Relaxed structures from a DFT study of InCp adsorbed on bare amorphous InGaZnO4

They can include metastable forms and reference structures, such as a clean host or a free molecule. Learned potentials proposed many of the starting structures, and made any amorphous part.

A slab (C5Ga12H11In13O51Zn12), relaxed in r2SCAN+rVV10 with the first 49 atoms held:
104
Lattice="10.829 0 0 0.3179 10.7511 0 0 0 32" pbc="T T F"
H 6.159 1.301 5.038
H 9.985 6.903 5
O 6.706 1.677 5.732
H 1.831 8.44 5.737
O 10.09 6.826 5.95
H 6.772 5.285 6.134
O 8.868 9.608 6.05
O 2.513 8.651 6.381
H 3.297 10.146 6.561
Zn 3.717 7.121 6.902
Zn 6.086 3.032 7.03
O 6.423 4.947 6.963
O 2.601 5.678 7.016
In 7.698 0.346 7.124
Zn 0.766 6.134 7.088
Ga 9.493 8.29 7.071
O 3.888 10.652 7.162
O 5.386 7.717 7.442
O 4.489 2.702 8.114
O 0.259 7.92 8.051
O 1.716 3.176 8.243
Zn 1.709 9.127 8.236
Ga 4.83 9.322 8.173
O 7.258 2.042 8.269
In 2.622 1.39 8.402
H 9.552 5.044 8.396
O 10.501 5.272 8.447
O 8.415 7.617 8.45
O 6.345 10.305 8.376
In 3.377 4.463 8.578
In 6.727 6.307 8.645
O 9.246 10.389 8.787
O 0.994 0.127 8.881
O 3.435 8.629 9.243
In 5.629 1.426 9.6
O 8.09 4.944 9.619
O 4.987 5.459 9.582
Ga 10.218 0.599 9.681
O 9.913 2.411 9.734
Zn 8.079 2.971 9.749
In 10.23 7.105 9.838
In 7.68 9.351 9.783
In 0.573 3.853 9.89
O 3.678 0.929 10.12
O 2.184 5.177 10.183
Zn 4.381 7.154 10.381
O 6.287 7.765 10.385
O 6.467 2.804 10.964
Zn 2.419 8.977 10.968
O 6.539 0.059 11.008
O 0.605 8.406 11.008
O 10.435 5.521 11.198
O 8.834 8.289 11.173
Zn 5.703 4.551 11.278
O 1.465 2.447 11.425
Ga 8.7 5.006 11.402
O 9.954 0.269 11.52
Ga 2.898 1.262 11.779
O 3.261 7.33 11.92
Ga 7.123 7.522 12.113
Ga 10.208 9.233 12.136
In 2.401 5.435 12.2
O 7.165 5.657 12.175
O 9.016 3.391 12.263
O 2.84 10.275 12.275
In 10.605 1.965 12.635
O 4.269 4.582 12.592
In 6.368 1.111 12.712
O 4.318 1.678 12.909
O 5.809 8.425 13.238
Zn 3.913 8.444 13.413
O 8.37 7.842 13.53
O 1.248 4.637 13.723
Ga 4.668 3.29 13.832
O 6.49 2.877 13.934
Ga 8.202 3.414 13.926
O 10.682 9.653 13.885
O 1.291 1.461 14.026
Zn 1.883 10.358 14.001
O 7.557 10.659 14.252
O 9.349 2.066 14.51
Ga 7.08 8.919 14.514
O 2.544 8.706 14.679
O 8.836 4.932 14.806
Zn 9.111 0.132 14.898
Ga 10.777 5.117 14.921
In 1.931 3.04 15.127
Ga 8.597 6.823 15.059
Zn 0.748 8.355 15.226
O 3.851 3.377 15.42
O 10.446 6.831 15.355
O 7.392 7.835 15.962
O 0.378 3.877 16.209
In 9.232 3.121 16.867
H 0.353 1.516 16.959
C 9.922 10.636 16.974
C 0.097 0.469 17.056
C 10.093 9.237 17.202
C 1.34 10.219 17.245
H 8.681 0.384 17.264
H 9.278 8.536 17.306
C 0.636 8.971 17.327
H 2.413 10.334 17.302
H 1.065 8.028 17.648

A slab (C5Ga12H11In13O51Zn12), relaxed in r2SCAN+rVV10 with the first 49 atoms held:
104
Lattice="10.829 0 0 0.3179 10.7511 0 0 0 32" pbc="T T F"
H 6.159 1.301 5.038
H 9.985 6.903 5
O 6.706 1.677 5.732
H 1.831 8.44 5.737
O 10.09 6.826 5.95
H 6.772 5.285 6.134
O 8.868 9.608 6.05
O 2.513 8.651 6.381
H 3.297 10.146 6.561
Zn 3.717 7.121 6.902
Zn 6.086 3.032 7.03
O 6.423 4.947 6.963
O 2.601 5.678 7.016
In 7.698 0.346 7.124
Zn 0.766 6.134 7.088
Ga 9.493 8.29 7.071
O 3.888 10.652 7.162
O 5.386 7.717 7.442
O 4.489 2.702 8.114
O 0.259 7.92 8.051
O 1.716 3.176 8.243
Zn 1.709 9.127 8.236
Ga 4.83 9.322 8.173
O 7.258 2.042 8.269
In 2.622 1.39 8.402
H 9.552 5.044 8.396
O 10.501 5.272 8.447
O 8.415 7.617 8.45
O 6.345 10.305 8.376
In 3.377 4.463 8.578
In 6.727 6.307 8.645
O 9.246 10.389 8.787
O 0.994 0.127 8.881
O 3.435 8.629 9.243
In 5.629 1.426 9.6
O 8.09 4.944 9.619
O 4.987 5.459 9.582
Ga 10.218 0.599 9.681
O 9.913 2.411 9.734
Zn 8.079 2.971 9.749
In 10.23 7.105 9.838
In 7.68 9.351 9.783
In 0.573 3.853 9.89
O 3.678 0.929 10.12
O 2.184 5.177 10.183
Zn 4.381 7.154 10.381
O 6.287 7.765 10.385
O 6.467 2.804 10.964
Zn 2.419 8.977 10.968
O 6.55 0.065 11.004
O 0.608 8.41 10.998
O 10.43 5.511 11.201
O 8.833 8.285 11.166
Zn 5.698 4.555 11.287
O 1.485 2.465 11.444
Ga 8.696 4.984 11.42
O 9.961 0.284 11.521
Ga 2.924 1.276 11.786
O 3.256 7.331 11.928
Ga 7.133 7.519 12.112
Ga 10.195 9.247 12.097
In 2.396 5.416 12.21
O 7.16 5.66 12.171
O 9.007 3.379 12.317
O 2.874 10.271 12.28
In 10.616 1.984 12.641
O 4.265 4.572 12.603
In 6.414 1.169 12.683
O 4.346 1.681 12.91
O 5.831 8.435 13.237
Zn 3.937 8.501 13.361
O 8.391 7.852 13.529
O 1.278 4.736 13.831
O 10.717 9.607 13.842
O 6.511 2.906 13.943
Ga 4.678 3.288 13.855
O 1.302 1.492 14.04
Ga 8.229 3.432 14.013
Zn 1.866 10.395 13.965
O 7.595 10.687 14.206
Ga 7.104 8.958 14.493
O 9.382 2.045 14.564
O 8.88 5.02 14.744
O 2.565 8.746 14.674
Zn 0.845 8.1 14.793
Zn 9.115 0.117 14.908
Ga 10.768 5.124 15.038
Ga 8.608 6.866 15.079
In 1.936 3.054 15.188
O 3.87 3.354 15.445
O 10.475 6.884 15.483
O 7.454 7.936 15.976
O 0.364 3.84 16.274
H 9.708 9.08 16.493
H 1.398 10.146 16.473
In 9.281 2.853 16.842
C 9.989 10.076 16.824
C 0.522 10.542 16.975
C 8.894 0.004 17.803
C 0.23 0.76 17.96
H 8.165 10.573 17.999
H 1.102 1.292 18.314
C 9.73 0.901 18.479
H 9.452 1.487 19.345

A slab (C5Ga12H11In13O51Zn12), relaxed in r2SCAN+rVV10 with the first 49 atoms held:
104
Lattice="10.829 0 0 0.3179 10.7511 0 0 0 32" pbc="T T F"
H 6.159 1.301 5.038
H 9.985 6.903 5
O 6.706 1.677 5.732
H 1.831 8.44 5.737
O 10.09 6.826 5.95
H 6.772 5.285 6.134
O 8.868 9.608 6.05
O 2.513 8.651 6.381
H 3.297 10.146 6.561
Zn 3.717 7.121 6.902
Zn 6.086 3.032 7.03
O 6.423 4.947 6.963
O 2.601 5.678 7.016
In 7.698 0.346 7.124
Zn 0.766 6.134 7.088
Ga 9.493 8.29 7.071
O 3.888 10.652 7.162
O 5.386 7.717 7.442
O 4.489 2.702 8.114
O 0.259 7.92 8.051
O 1.716 3.176 8.243
Zn 1.709 9.127 8.236
Ga 4.83 9.322 8.173
O 7.258 2.042 8.269
In 2.622 1.39 8.402
H 9.552 5.044 8.396
O 10.501 5.272 8.447
O 8.415 7.617 8.45
O 6.345 10.305 8.376
In 3.377 4.463 8.578
In 6.727 6.307 8.645
O 9.246 10.389 8.787
O 0.994 0.127 8.881
O 3.435 8.629 9.243
In 5.629 1.426 9.6
O 8.09 4.944 9.619
O 4.987 5.459 9.582
Ga 10.218 0.599 9.681
O 9.913 2.411 9.734
Zn 8.079 2.971 9.749
In 10.23 7.105 9.838
In 7.68 9.351 9.783
In 0.573 3.853 9.89
O 3.678 0.929 10.12
O 2.184 5.177 10.183
Zn 4.381 7.154 10.381
O 6.287 7.765 10.385
O 6.467 2.804 10.964
Zn 2.419 8.977 10.968
O 6.545 0.065 11.007
O 0.618 8.419 10.97
O 10.407 5.518 11.178
O 8.841 8.318 11.179
Zn 5.682 4.549 11.288
O 1.552 2.452 11.374
Ga 8.684 4.983 11.419
O 10.036 0.348 11.572
Ga 2.935 1.25 11.792
O 3.237 7.292 11.931
Ga 10.234 9.296 12.04
Ga 7.137 7.501 12.115
In 2.369 5.35 12.222
O 7.143 5.644 12.165
O 8.988 3.392 12.33
O 2.921 10.236 12.283
O 4.252 4.552 12.592
In 6.37 1.185 12.671
In 10.791 2.275 12.723
O 4.325 1.663 12.947
O 5.856 8.391 13.274
Zn 3.958 8.472 13.334
O 0.995 4.454 13.504
O 8.409 7.752 13.532
Ga 4.596 3.288 13.882
O 10.705 9.55 13.853
O 6.47 2.889 13.965
Ga 8.192 3.417 14.022
Zn 1.875 10.371 13.95
O 1.362 1.459 14.056
O 7.574 10.633 14.161
Zn 9.128 0.181 14.348
O 9.4 2.049 14.543
Ga 7.167 8.875 14.514
O 2.574 8.725 14.647
Zn 0.904 7.998 14.758
O 8.884 4.909 14.87
Ga 10.837 4.918 14.959
Ga 8.71 6.785 15.088
O 3.756 3.491 15.423
O 10.592 6.719 15.373
In 2.036 2.517 15.729
O 7.613 7.912 16.004
O 0.418 3.724 16.261
H 1.241 9.958 16.574
H 3.201 0.509 17.032
In 9.498 2.615 16.966
C 1.028 0.067 17.22
C 2.219 0.865 17.331
C 0.121 0.501 18.175
H 9.997 0.039 18.395
C 1.999 1.775 18.435
H 2.726 2.485 18.806
C 0.725 1.566 18.922
H 0.267 2.095 19.745
